Relaxed structures from a DFT study of these cases:
- an N dangling bond (backed by three Si) with added H near the interface of Si3N4 on Si(111)
- an N dangling bond (backed by three Si) near the interface of Si3N4 on Si(111)

They can include metastable forms and reference structures, such as a clean host or a free molecule. Learned potentials proposed many of the starting structures, and made any amorphous part.

A periodic cell (H26N83Si172, charge +1), relaxed in r2SCAN:
281
Lattice="11.5491 0 0 0 13.3358 0 -0.9832 0.6514 26.3475" pbc="T T T"
Si 1.614 3.389 0.496
Si 7.433 6.512 0.462
Si 11.149 6.686 0.48
Si 3.62 6.932 0.572
Si 11.227 0.309 0.736
Si 5.275 3.61 0.716
Si 1.788 10.184 0.667
Si 5.691 10.211 0.722
Si 3.501 0.187 0.773
Si 9.325 10.24 0.929
Si 9.353 3.387 0.998
Si 7.498 0.194 1.169
Si 1.649 5.69 1.183
Si 11.321 9.001 1.28
Si 7.479 8.858 1.391
Si 5.446 5.77 1.535
Si 3.688 9.104 1.461
Si 1.58 12.399 1.494
Si 3.487 2.384 1.574
Si 7.263 2.489 1.615
Si 9.327 5.666 1.596
Si 5.474 12.409 1.552
Si 11.329 2.411 1.721
Si 9.439 12.42 1.812
Si 1.674 5.696 3.668
Si 11.327 9.02 3.729
Si 7.452 8.987 3.795
Si 3.64 9.06 3.82
Si 3.558 2.393 3.918
Si 9.355 5.718 3.934
Si 5.515 5.755 3.896
Si 1.634 12.402 3.867
Si 5.488 12.415 3.893
Si 7.389 2.43 3.951
Si 11.308 2.386 4.029
Si 9.429 12.395 4.091
Si 1.695 7.909 4.537
Si 3.567 4.625 4.634
Si 9.399 7.955 4.623
Si 3.573 11.277 4.614
Si 7.423 11.253 4.604
Si 1.671 1.261 4.749
Si 5.486 1.293 4.712
Si 7.419 4.634 4.719
Si 11.32 4.634 4.653
Si 5.526 7.962 4.68
Si 11.336 11.216 4.691
Si 9.331 1.31 4.751
Si 1.694 7.913 6.931
Si -0.256 4.614 7.018
Si 3.587 4.605 7.02
Si 9.379 7.946 6.986
Si 5.516 7.96 7.031
Si -0.233 11.274 7.028
Si 3.591 11.279 6.957
Si 7.412 11.281 6.978
Si 1.677 1.275 7.094
Si 5.511 1.291 7.06
Si 9.337 1.288 7.099
Si 7.442 4.623 7.06
Si 1.689 10.146 7.717
Si 9.352 10.179 7.713
Si 1.651 3.515 7.847
Si -0.236 6.831 7.757
Si 3.603 6.813 7.799
Si 7.436 6.847 7.793
Si 5.497 10.189 7.799
Si -0.266 13.516 7.843
Si 3.608 13.473 7.8
Si 5.529 3.515 7.858
Si 9.357 3.504 7.863
Si 7.404 13.492 7.867
Si 1.686 10.18 10.039
Si 9.348 10.181 10.036
Si -0.234 6.82 10.104
Si 7.416 6.833 10.14
Si 3.627 13.463 10.133
Si 1.64 3.522 10.222
Si 5.564 3.511 10.242
Si 9.342 3.481 10.239
Si 3.624 6.786 10.166
Si 5.494 10.19 10.162
Si -0.261 13.552 10.214
Si 7.396 13.485 10.261
Si -0.256 9.079 10.715
Si 3.604 2.361 10.822
Si 3.554 9.025 10.829
Si 7.442 9.068 10.838
Si 9.354 5.74 10.869
Si 1.686 12.395 10.873
Si 9.366 12.367 10.885
Si 1.679 5.757 11.004
Si -0.285 2.444 11.114
Si 5.548 5.723 11.097
Si 5.469 12.361 11.112
Si 7.441 2.351 11.159
Si -0.283 9.083 13.003
Si 3.591 2.356 13.115
Si 3.47 9.046 13.139
Si 9.355 5.807 13.187
Si 7.393 9.082 13.156
Si 9.371 12.344 13.209
Si 1.661 12.454 13.209
Si 1.77 5.809 13.392
Si -0.306 2.572 13.547
Si 5.593 5.731 13.538
Si 7.462 2.312 13.635
Si 5.395 12.319 13.551
Si 9.358 8.047 13.873
Si -0.209 11.256 13.888
Si 1.653 1.367 14.021
Si 5.427 8.079 13.979
Si 7.441 11.245 14.027
Si 3.637 4.486 14.068
Si 1.524 8.064 14.071
Si -0.254 5.033 14.198
Si 3.378 11.125 14.16
Si 9.526 1.07 14.289
Si 5.304 1.218 14.313
Si 7.633 4.662 14.335
H 7.624 11.038 15.5
N 9.669 8.217 15.596
N 5.361 8.653 15.615
N 0.136 11.229 15.635
N 1.931 1.468 15.736
N 3.524 3.89 15.677
H 7.108 2.161 15.779
N -0.543 5.867 15.822
N 1.03 8.432 15.802
N 2.988 10.454 15.806
N 9.842 13.599 15.866
N 4.755 1.238 16.05
N 8.09 4.815 16.037
H 9.364 9.115 15.964
H 6.09 8.276 16.218
Si 3.323 2.258 16.297
Si -0.43 7.611 16.306
Si 1.318 10.108 16.318
H 1.52 0.788 16.377
Si 9.718 5.007 16.634
Si 4.29 9.559 16.591
H -0.316 3.15 16.652
Si -0.596 12.408 16.659
N 7.146 2.257 16.795
N 10.27 3.384 16.866
Si 8.75 13.369 17.189
Si 5.926 1.163 17.332
Si 7.097 3.951 17.256
Si 4.022 4.411 17.257
N 7.031 13.02 17.25
N 5.625 4.63 17.507
H 3.207 7.65 17.516
H 8.165 7.849 17.536
N 5.221 10.579 17.621
H 3.468 12.508 17.566
H 1.989 5.438 17.657
N 9.661 11.923 17.678
N 0.628 13.065 17.748
N 3.652 8.524 17.79
N 3.254 2.889 17.879
N 2.929 5.543 18.022
N 10.83 8.154 18.046
N 0.986 10.402 18.029
Si 6.612 11.506 18.003
H 0.298 0.574 18.21
N 9.579 5.802 18.164
Si 9.63 2.721 18.295
N 9.326 1.049 18.448
Si 9.266 7.428 18.392
N 7.843 10.375 18.534
N 3.193 12.18 18.488
N 8.156 3.612 18.645
Si 1.531 11.938 18.71
H 10.186 5.418 18.881
N 5.126 1.449 18.997
Si 0.078 9.33 19.034
Si 4.428 11.148 19.073
Si 9.244 11.214 19.143
H 0.177 3.432 19.169
Si 4.429 8.39 19.295
Si 3.768 2.578 19.434
N -0.61 2.86 19.448
N 6.12 8.139 19.378
N 5.855 12.078 19.446
H 7.284 0.945 19.546
Si 3.076 5.581 19.73
Si 7.346 9.265 19.681
H 1.752 1.527 19.932
Si 8.709 0.649 19.967
N 8.471 7.788 19.993
N 10.342 10.154 20.014
N 3.707 7.13 20.139
Si 5.734 13.641 20.105
Si 7.796 4.208 20.168
N 4.115 9.85 20.243
N 4.06 4.17 20.27
N 6.601 5.436 20.276
N 8.593 12.322 20.346
N 1.177 8.985 20.351
N 2.486 1.965 20.485
N 1.524 6.097 20.528
Si 6.823 7.031 20.471
N 1.502 11.955 20.455
Si 2.199 7.673 20.826
H 9.08 7.88 20.813
N 9.294 4.524 20.936
Si 10.377 3.151 21.021
N 9.141 1.809 21.161
N 6.78 3.275 21.235
Si 5.502 4.438 21.219
N 7.207 9.948 21.222
H 4.819 11.793 21.16
N 4.438 12.725 21.335
Si 1.347 10.455 21.371
N 6.492 0.744 21.595
Si 7.793 11.521 21.747
Si 2.713 12.476 21.664
N 0.376 3.888 21.788
Si 10.221 10.067 21.796
Si 0.689 5.556 21.911
Si 7.602 2.009 21.991
Si 3.758 9.634 22.038
N 6.526 7.367 22.146
Si 2.082 2.008 22.195
N 2.744 8.244 22.369
N 2.714 10.908 22.359
Si 9.434 5.038 22.526
N -0.814 6.181 22.54
N 0.152 10.408 22.527
Si 6.606 8.983 22.551
N 9.156 11.142 22.63
Si 5.552 13.177 22.654
N 2.511 13.726 22.722
N 9.614 8.667 22.764
N 5.184 5.016 22.864
N 5.091 9.606 23.041
N 6.594 11.925 23.031
H 2.651 5.502 23.072
N 0.613 1.894 23.189
N 3.337 2.73 23.247
N 8.065 5.516 23.322
N 1.725 5.878 23.277
N 9.959 3.59 23.376
Si 6.466 6.124 23.394
Si 0.11 3.504 23.491
N 7.814 1.918 23.678
Si 10.503 7.456 23.663
Si 1.996 7.535 23.782
Si 8.924 9.89 23.813
N 4.977 0.616 24.044
Si 3.311 1.119 24.036
Si 4.39 3.894 24.006
N 0.446 8.192 24.136
N 7.292 9.532 24.084
Si 5.969 10.673 24.085
Si 0.212 9.929 24.193
Si 6.374 1.584 24.599
Si 9.14 2.67 24.592
Si 0.59 1.696 24.903
N 5.616 3.041 24.872
N 10.192 10.136 24.92
Si 8.362 5.709 25.011
H 3.944 7.916 24.979
H 2.062 11.153 24.993
N 9.692 6.875 25.137
N 0.636 3.479 25.159
H 6.288 3.724 25.22
N 6.736 6.455 25.154
N 2.978 7.671 25.174
H 4.972 12.276 25.246
N 10.354 1.461 25.347
H 3.28 5.535 25.344
N 1.145 10.831 25.273
H 10.146 11.061 25.331
N 2.175 0.99 25.373
N 3.856 4.704 25.401
N 5.07 11.27 25.378
N 8.561 4.04 25.59
H 7.685 13.365 25.608
H 8.158 11.284 25.836
N 7.088 0.799 25.881

A periodic cell (H26N83Si172, charge -1), relaxed in r2SCAN:
281
Lattice="11.5491 0 0 0 13.3358 0 -0.9832 0.6514 26.3475" pbc="T T T"
Si 1.632 3.384 0.493
Si 7.451 6.497 0.463
Si 11.157 6.679 0.454
Si 3.636 6.927 0.55
Si 1.807 10.178 0.634
Si 11.242 0.303 0.738
Si 5.289 3.604 0.702
Si 3.508 0.184 0.784
Si 5.742 10.247 0.777
Si 9.34 10.233 0.928
Si 9.366 3.379 1.023
Si 7.512 0.196 1.161
Si 1.662 5.69 1.169
Si 11.336 8.999 1.234
Si 7.503 8.845 1.413
Si 3.714 9.109 1.435
Si 5.457 5.765 1.527
Si 1.59 12.386 1.494
Si 3.503 2.383 1.576
Si 7.274 2.485 1.618
Si 9.347 5.664 1.602
Si 5.482 12.434 1.598
Si 11.348 2.404 1.728
Si 9.449 12.416 1.808
Si 1.687 5.694 3.658
Si 11.344 9.016 3.703
Si 7.473 8.98 3.807
Si 3.656 9.057 3.799
Si 3.573 2.392 3.92
Si 5.528 5.75 3.889
Si 9.372 5.717 3.936
Si 1.647 12.395 3.864
Si 5.501 12.427 3.924
Si 7.401 2.424 3.953
Si 11.324 2.382 4.033
Si 9.441 12.393 4.087
Si 1.71 7.91 4.528
Si 3.579 4.624 4.634
Si 9.424 7.953 4.629
Si 3.586 11.271 4.614
Si 7.438 11.251 4.613
Si 5.499 1.302 4.734
Si 7.434 4.631 4.719
Si 11.336 4.632 4.656
Si 5.538 7.957 4.677
Si 11.347 11.208 4.683
Si 1.687 1.256 4.751
Si 9.345 1.308 4.755
Si 1.706 7.91 6.924
Si -0.242 4.611 7.021
Si 3.598 4.602 7.021
Si 9.396 7.942 6.989
Si 5.525 7.956 7.029
Si -0.221 11.272 7.021
Si 3.601 11.275 6.956
Si 7.425 11.28 6.983
Si 1.69 1.272 7.095
Si 5.522 1.295 7.076
Si 9.348 1.286 7.101
Si 7.454 4.619 7.06
Si 1.698 10.143 7.717
Si 9.367 10.177 7.713
Si -0.221 6.827 7.764
Si 3.612 6.809 7.802
Si 7.448 6.844 7.793
Si 5.507 10.187 7.801
Si -0.254 13.514 7.844
Si 3.62 13.469 7.806
Si 1.665 3.512 7.855
Si 5.54 3.518 7.871
Si 9.37 3.501 7.871
Si 7.416 13.491 7.876
Si 1.695 10.177 10.037
Si 9.363 10.181 10.032
Si -0.223 6.816 10.111
Si 7.424 6.828 10.14
Si 3.637 13.46 10.137
Si 1.652 3.517 10.232
Si 9.353 3.477 10.248
Si 3.631 6.78 10.17
Si 5.502 10.188 10.162
Si -0.252 13.551 10.213
Si 5.574 3.509 10.255
Si 7.406 13.485 10.268
Si -0.245 9.076 10.717
Si 3.614 2.355 10.839
Si 3.562 9.02 10.829
Si 7.455 9.067 10.826
Si 9.362 5.737 10.877
Si 1.694 12.392 10.874
Si 9.377 12.365 10.888
Si 1.687 5.753 11.02
Si -0.273 2.441 11.127
Si 5.554 5.722 11.109
Si 5.479 12.36 11.121
Si 7.451 2.349 11.176
Si -0.275 9.083 13.003
Si 3.602 2.345 13.134
Si 3.471 9.043 13.137
Si 7.403 9.084 13.137
Si 9.353 5.808 13.196
Si 9.379 12.345 13.209
Si 1.664 12.454 13.206
Si 1.769 5.807 13.411
Si 5.591 5.73 13.55
Si -0.298 2.574 13.564
Si 5.4 12.316 13.56
Si 7.469 2.309 13.656
Si 9.363 8.053 13.869
Si -0.202 11.255 13.892
Si 1.659 1.361 14.038
Si 5.439 8.087 13.966
Si 7.448 11.242 14.023
Si 3.636 4.476 14.087
Si 1.524 8.064 14.083
Si -0.261 5.042 14.22
Si 3.378 11.123 14.154
Si 9.534 1.067 14.298
Si 5.313 1.21 14.347
Si 7.63 4.666 14.351
H 7.643 11.027 15.489
N 9.664 8.234 15.585
N 5.407 8.707 15.575
N 0.147 11.228 15.627
N 1.95 1.439 15.745
N 3.523 3.87 15.686
H 7.071 2.184 15.794
N -0.559 5.884 15.829
N 1.021 8.436 15.796
N 2.987 10.444 15.775
N 9.848 13.586 15.851
N 8.073 4.84 16.046
H 9.333 9.116 15.967
N 4.773 1.231 16.072
H 6.15 8.358 16.178
Si 3.335 2.236 16.32
Si -0.443 7.632 16.322
Si 1.331 10.11 16.324
H 1.495 0.798 16.403
Si 4.313 9.577 16.574
H -0.322 3.202 16.674
Si 9.699 5.032 16.654
Si -0.596 12.393 16.665
N 7.134 2.284 16.806
N 10.247 3.403 16.837
N 7.05 13.037 17.232
Si 8.763 13.364 17.189
Si 7.082 3.969 17.273
Si 4.007 4.399 17.275
Si 5.945 1.166 17.382
H 3.313 7.59 17.428
N 5.609 4.651 17.504
H 8.166 7.87 17.538
H 3.439 12.614 17.496
N 5.206 10.645 17.555
H 1.958 5.407 17.655
N 3.693 8.487 17.717
N 9.646 11.899 17.654
N 0.604 13.072 17.747
N 3.255 2.873 17.893
N 2.899 5.519 18.017
N 10.819 8.177 18.039
N 1.004 10.411 18.019
Si 6.599 11.528 17.994
H 0.22 0.545 18.231
N 9.564 5.833 18.177
Si 9.622 2.725 18.276
N 9.376 1.047 18.423
Si 9.249 7.462 18.423
N 3.185 12.275 18.418
N 7.812 10.372 18.542
N 8.155 3.63 18.647
Si 1.55 11.96 18.708
H 10.107 5.41 18.924
N 5.142 1.461 19.023
Si 0.084 9.35 19.034
Si 4.4 11.223 19.038
H 0.181 3.471 19.127
Si 9.221 11.211 19.137
Si 4.388 8.442 19.278
N -0.61 2.905 19.404
N 6.085 8.132 19.403
N 5.839 12.112 19.4
H 7.336 1.088 19.533
Si 3.768 2.57 19.459
Si 3.051 5.593 19.728
Si 7.271 9.295 19.713
Si 8.685 0.665 19.941
H 1.794 1.438 19.964
N 8.448 7.822 20.012
N 10.341 10.165 19.99
N 3.647 7.153 20.083
N 4 9.935 20.079
Si 7.784 4.199 20.185
Si 5.58 13.59 20.169
N 4.054 4.178 20.27
N 6.605 5.439 20.309
N 1.158 8.979 20.344
N 8.578 12.327 20.314
N 1.542 11.954 20.44
N 2.472 1.97 20.505
N 1.503 6.085 20.537
Si 6.813 7.045 20.513
Si 2.174 7.674 20.833
H 9.048 7.928 20.841
N 9.283 4.512 20.948
Si 10.384 3.155 20.981
N 9.179 1.816 21.148
N 6.768 3.246 21.234
Si 5.5 4.427 21.227
N 7.075 9.978 21.246
N 4.403 12.958 21.288
Si 1.424 10.447 21.364
H 4.933 8.543 21.493
N 6.588 0.657 21.558
Si 2.82 12.443 21.64
Si 7.742 11.536 21.739
N 0.329 3.886 21.781
Si 10.25 10.088 21.769
Si 0.662 5.545 21.909
Si 7.617 1.968 21.966
Si 3.906 9.54 22.009
Si 2.102 1.919 22.214
N 6.614 7.351 22.214
N 2.81 10.856 22.299
N 2.689 8.226 22.379
Si 9.436 5.01 22.543
N -0.837 6.179 22.535
N 0.186 10.424 22.503
Si 6.385 8.993 22.562
N 9.14 11.129 22.573
Si 5.525 13.138 22.582
N 9.643 8.67 22.728
N 2.45 13.633 22.779
N 5.19 4.99 22.88
H 2.596 5.449 23.126
N 6.59 11.929 23.063
N 0.627 1.899 23.199
N 3.346 2.676 23.256
N 1.672 5.842 23.306
N 4.996 9.656 23.336
N 9.975 3.603 23.436
N 8.058 5.44 23.351
Si 6.482 6.103 23.409
Si 0.122 3.505 23.491
Si 10.492 7.459 23.646
N 7.826 1.909 23.667
Si 1.968 7.521 23.77
Si 8.901 9.871 23.753
Si 3.323 1.052 24.033
Si 4.4 3.849 24.003
N 4.992 13.919 24.02
N 7.295 9.526 24.082
N 0.424 8.188 24.155
Si 0.202 9.93 24.159
Si 6.021 10.71 24.176
Si 6.376 1.54 24.565
Si 9.139 2.655 24.599
Si 0.611 1.688 24.905
N 5.617 2.995 24.885
H 3.865 8.095 24.936
N 10.174 10.15 24.879
H 2.04 11.181 24.934
Si 8.369 5.672 25.02
N 9.688 6.856 25.131
N 0.658 3.463 25.174
H 6.297 3.678 25.217
N 6.75 6.423 25.181
N 2.979 7.642 25.16
N 1.146 10.825 25.249
H 10.119 11.093 25.247
H 3.411 5.589 25.312
N 2.188 0.973 25.394
N 10.369 1.447 25.36
N 3.874 4.69 25.394
H 5.13 12.386 25.356
N 5.247 11.389 25.521
N 8.56 4.013 25.627
H 7.659 13.324 25.609
H 8.163 11.282 25.846
N 7.095 0.787 25.876

A periodic cell (H26N83Si172, charge -1), relaxed in r2SCAN:
281
Lattice="11.5491 0 0 0 13.3358 0 -0.9832 0.6514 26.3475" pbc="T T T"
Si 7.434 6.51 0.447
Si 11.143 6.697 0.444
Si 1.63 3.394 0.499
Si 3.612 6.928 0.554
Si 1.79 10.193 0.634
Si 11.255 0.32 0.746
Si 5.282 3.603 0.705
Si 5.674 10.207 0.725
Si 3.515 0.193 0.782
Si 9.313 10.248 0.921
Si 9.354 3.405 1.03
Si 7.527 0.203 1.178
Si 1.642 5.697 1.175
Si 11.316 9.015 1.232
Si 7.472 8.86 1.388
Si 5.444 5.769 1.518
Si 3.675 9.1 1.454
Si 1.597 12.399 1.501
Si 5.493 12.415 1.546
Si 3.497 2.389 1.587
Si 7.265 2.493 1.628
Si 9.331 5.686 1.599
Si 11.337 2.42 1.732
Si 9.461 12.42 1.821
Si 1.673 5.698 3.664
Si 11.328 9.021 3.704
Si 7.453 8.987 3.792
Si 3.635 9.057 3.814
Si 3.566 2.396 3.927
Si 9.358 5.727 3.935
Si 5.516 5.754 3.884
Si 1.642 12.399 3.871
Si 5.5 12.419 3.888
Si 7.393 2.43 3.961
Si 11.315 2.387 4.038
Si 9.439 12.391 4.099
Si 1.69 7.91 4.537
Si 3.569 4.629 4.636
Si 9.404 7.961 4.626
Si 3.584 11.276 4.614
Si 7.429 11.252 4.609
Si 5.492 1.293 4.723
Si 7.422 4.638 4.722
Si 11.321 4.637 4.659
Si 5.526 7.96 4.678
Si 11.345 11.209 4.695
Si 1.679 1.261 4.756
Si 9.338 1.309 4.76
Si 1.694 7.91 6.933
Si -0.252 4.611 7.024
Si 3.59 4.605 7.024
Si 9.382 7.943 6.99
Si 5.517 7.956 7.032
Si -0.225 11.268 7.033
Si 3.599 11.277 6.959
Si 7.417 11.278 6.982
Si 1.684 1.272 7.099
Si 5.516 1.291 7.069
Si 9.342 1.284 7.106
Si 7.445 4.622 7.065
Si 1.698 10.142 7.726
Si 9.357 10.175 7.719
Si -0.234 6.827 7.768
Si 3.604 6.81 7.81
Si 7.436 6.845 7.804
Si 5.501 10.184 7.809
Si -0.258 13.512 7.85
Si 3.615 13.47 7.81
Si 1.657 3.512 7.858
Si 5.531 3.516 7.872
Si 9.361 3.501 7.874
Si 7.408 13.489 7.876
Si 1.697 10.171 10.049
Si 9.353 10.173 10.039
Si -0.232 6.81 10.115
Si 3.635 13.459 10.142
Si 1.646 3.513 10.235
Si 3.626 6.779 10.18
Si 7.413 6.825 10.154
Si 5.497 10.183 10.172
Si -0.252 13.544 10.219
Si 5.566 3.509 10.26
Si 9.347 3.473 10.252
Si 7.399 13.48 10.268
Si -0.25 9.07 10.717
Si 3.609 2.354 10.848
Si 7.447 9.061 10.848
Si 9.353 5.734 10.884
Si 3.562 9.015 10.852
Si 1.697 12.387 10.882
Si 9.372 12.361 10.882
Si 1.682 5.747 11.025
Si -0.279 2.434 11.131
Si 5.544 5.721 11.131
Si 5.474 12.355 11.128
Si 7.443 2.345 11.173
Si -0.279 9.071 13.002
Si 3.597 2.339 13.144
Si 9.345 5.801 13.203
Si 3.476 9.031 13.165
Si 7.398 9.079 13.165
Si 9.377 12.341 13.199
Si 1.676 12.438 13.215
Si 1.769 5.796 13.417
Si 7.458 2.303 13.648
Si -0.304 2.561 13.567
Si 5.58 5.732 13.585
Si 5.399 12.308 13.569
Si 9.362 8.045 13.883
Si -0.202 11.246 13.874
Si 1.656 1.347 14.044
Si 5.438 8.097 14.03
Si 7.453 11.244 14.029
Si 3.629 4.461 14.117
Si 1.522 8.054 14.085
Si -0.263 5.029 14.214
Si 3.386 11.104 14.188
Si 9.514 1.061 14.291
Si 5.309 1.202 14.352
Si 7.621 4.652 14.354
H 7.647 11.05 15.496
N 9.675 8.225 15.597
N 5.42 8.755 15.631
N 0.142 11.217 15.606
N 1.947 1.414 15.749
N 3.507 3.845 15.713
H 7.085 2.13 15.791
N -0.558 5.869 15.826
N 1.026 8.423 15.798
N 2.995 10.426 15.816
N 9.801 13.566 15.837
N 8.074 4.806 16.048
H 9.351 9.109 15.98
N 4.78 1.221 16.077
H 6.213 8.472 16.204
Si 3.33 2.199 16.335
Si -0.432 7.614 16.328
Si 1.315 10.102 16.328
H 1.498 0.758 16.402
H -0.317 3.172 16.647
Si 9.704 5.005 16.643
Si -0.614 12.382 16.636
Si 4.308 9.571 16.667
N 7.157 2.228 16.803
N 10.252 3.373 16.809
Si 8.735 13.33 17.195
Si 7.091 3.919 17.27
Si 4.01 4.351 17.303
H 3.361 12.17 17.327
N 7.015 12.992 17.313
Si 5.943 1.134 17.394
N 5.616 4.592 17.515
H 3.249 7.576 17.476
H 8.206 7.848 17.55
N 9.638 11.867 17.619
H 1.969 5.376 17.692
N 5.183 10.566 17.735
N 0.59 13.075 17.696
N 3.677 8.445 17.782
N 3.259 2.821 17.917
N 0.953 10.41 18.007
N 2.909 5.472 18.059
N 10.847 8.138 18.056
Si 6.552 11.497 18.117
H 0.206 0.541 18.191
N 9.576 5.788 18.173
Si 9.636 2.696 18.251
N 3.167 12.136 18.32
N 9.402 1.023 18.41
Si 9.287 7.418 18.427
N 7.813 10.345 18.541
N 8.167 3.584 18.644
Si 1.524 11.972 18.683
H 10.08 5.345 18.933
N 5.194 1.448 19.042
Si 0.088 9.341 19.047
H 0.15 3.551 19.068
Si 9.23 11.184 19.105
Si 4.333 11.194 19.245
Si 4.462 8.305 19.295
N -0.583 2.922 19.368
N 6.16 8.046 19.353
Si 3.773 2.498 19.48
H 7.382 1.087 19.554
N 5.838 12.07 19.567
Si 7.323 9.238 19.696
Si 3.064 5.533 19.768
Si 8.744 0.648 19.939
H 1.582 1.84 19.939
N 8.494 7.759 20.017
N 10.328 10.145 19.991
Si 7.787 4.122 20.19
N 3.716 7.061 20.154
Si 5.691 13.626 20.224
N 4.066 4.113 20.29
N 6.619 5.364 20.327
N 4.159 9.686 20.261
N 8.619 12.313 20.256
N 1.19 9.024 20.353
H 3.642 11.794 20.391
N 1.43 12.043 20.412
N 2.422 1.933 20.505
N 1.503 6.114 20.522
Si 6.856 6.973 20.475
Si 2.207 7.695 20.807
H 9.101 7.875 20.836
N 9.276 4.486 20.949
Si 10.42 3.171 20.95
N 9.259 1.808 21.148
N 6.774 3.15 21.248
Si 5.51 4.359 21.242
N 7.181 9.949 21.219
Si 1.366 10.577 21.347
N 4.461 13.412 21.405
Si 2.927 12.541 21.517
N 6.848 13.828 21.624
Si 7.673 11.639 21.688
N 0.311 3.934 21.766
Si 10.191 10.165 21.768
Si 0.628 5.596 21.88
Si 7.72 1.933 22.001
Si 3.766 9.605 22.001
N 6.557 7.343 22.142
Si 2.122 1.878 22.225
N 2.789 10.948 22.28
N 2.71 8.23 22.373
Si 9.44 5.031 22.531
N 10.673 6.252 22.481
Si 6.598 8.974 22.541
N 0.142 10.491 22.496
N 9.07 11.226 22.579
Si 5.577 13.231 22.653
N 9.595 8.755 22.752
N 2.457 13.604 22.806
N 5.194 4.972 22.873
N 6.436 11.845 23.023
H 2.539 5.454 23.135
N 5.051 9.476 23.083
N 0.647 1.939 23.193
N 3.373 2.665 23.262
N 8.053 5.478 23.326
N 1.623 5.873 23.296
Si 6.463 6.106 23.38
Si 0.15 3.549 23.485
N 10.005 3.675 23.478
Si 10.461 7.518 23.622
N 7.878 1.946 23.702
Si 1.943 7.548 23.763
Si 8.874 9.98 23.774
Si 3.349 1.047 24.04
Si 4.405 3.846 24.01
N 5.048 0.624 24.118
N 0.403 8.241 24.12
N 7.272 9.539 24.088
Si 0.18 9.986 24.147
Si 5.881 10.613 24.073
Si 6.424 1.605 24.62
Si 9.178 2.708 24.629
Si 0.636 1.722 24.901
N 5.662 3.062 24.906
H 3.884 7.952 24.935
N 10.159 10.229 24.884
H 2.019 11.236 24.936
Si 8.362 5.708 24.999
N 9.677 6.893 25.112
N 0.687 3.492 25.174
H 6.334 3.768 25.199
N 6.734 6.446 25.153
N 2.94 7.65 25.161
N 1.136 10.851 25.25
H 4.949 12.242 25.23
H 3.271 5.505 25.327
H 10.135 11.166 25.27
N 2.199 0.992 25.397
N 10.398 1.487 25.375
N 3.85 4.677 25.395
N 5.009 11.233 25.385
N 8.559 4.061 25.635
H 7.738 13.399 25.628
H 8.116 11.309 25.842
N 7.173 0.854 25.914
